Relaxed crystal structures

EuCuP (P63/mmc), relaxed in r2SCAN:
{"group": "P6_3/mmc", "cell": {"a": 4.033, "c": 8.265}, "sites": [["Eu", "2a", 0, 0, 0], ["Cu", "2c", "1/3", "2/3", 0.25], ["P", "2d", "1/3", "2/3", 0.75]]}

YCuPb (P63mc), relaxed in r2SCAN:
{"group": "P6_3mc", "cell": {"a": 4.578, "c": 7.403}, "sites": [["Y", "2a", 0, 0, 0], ["Cu", "2b", "1/3", "2/3", 0.328], ["Pb", "2b", "1/3", "2/3", 0.7298]]}

YCu3P2 (P-3m1), relaxed in r2SCAN:
{"group": "P-3m1", "cell": {"a": 3.956, "c": 6.591}, "sites": [["Y", "1a", 0, 0, 0], ["Cu", "1b", 0, 0, 0.5], ["Cu", "2d", "1/3", "2/3", 0.6607], ["P", "2d", "1/3", "2/3", 0.2587]]}

YCuPb (F-43m), relaxed in r2SCAN:
{"group": "F-43m", "cell": {"a": 6.533}, "sites": [["Pb", "4a", 0, 0, 0], ["Y", "4b", 0.5, 0.5, 0.5], ["Cu", "4c", 0.25, 0.25, 0.25]]}

AcCuSn (P63/mmc), relaxed in r2SCAN:
{"group": "P6_3/mmc", "cell": {"a": 4.625, "c": 8.869}, "sites": [["Ac", "2a", 0, 0, 0], ["Cu", "2c", "1/3", "2/3", 0.25], ["Sn", "2d", "1/3", "2/3", 0.75]]}

LaCuSn (P-6m2), relaxed in r2SCAN:
{"group": "P-6m2", "cell": {"a": 4.478, "c": 4.382}, "sites": [["La", "1a", 0, 0, 0], ["Cu", "1d", "1/3", "2/3", 0.5], ["Sn", "1f", "2/3", "1/3", 0.5]]}

LaCuGe (P-6m2), relaxed in r2SCAN:
{"group": "P-6m2", "cell": {"a": 4.239, "c": 4.249}, "sites": [["La", "1a", 0, 0, 0], ["Cu", "1d", "1/3", "2/3", 0.5], ["Ge", "1f", "2/3", "1/3", 0.5]]}

LaCuPb (F-43m), relaxed in r2SCAN:
{"group": "F-43m", "cell": {"a": 6.802}, "sites": [["Pb", "4a", 0, 0, 0], ["La", "4b", 0.5, 0.5, 0.5], ["Cu", "4c", 0.25, 0.25, 0.25]]}

ScCuSn (F-43m), relaxed in B3LYP:
{"group": "F-43m", "cell": {"a": 6.279}, "sites": [["Sn", "4a", 0, 0, 0], ["Sc", "4b", 0.5, 0.5, 0.5], ["Cu", "4c", 0.25, 0.25, 0.25]]}
